Relaxed crystal structures

FeO2 (Fddd), relaxed in r2SCAN+U:
{"group": "Fddd", "origin": 2, "cell": {"a": 7.852, "b": 7.959, "c": 8.967}, "sites": [["Fe", "16c", 0, 0, 0], ["O", "32h", 0.0167, 0.0142, 0.2372]]}
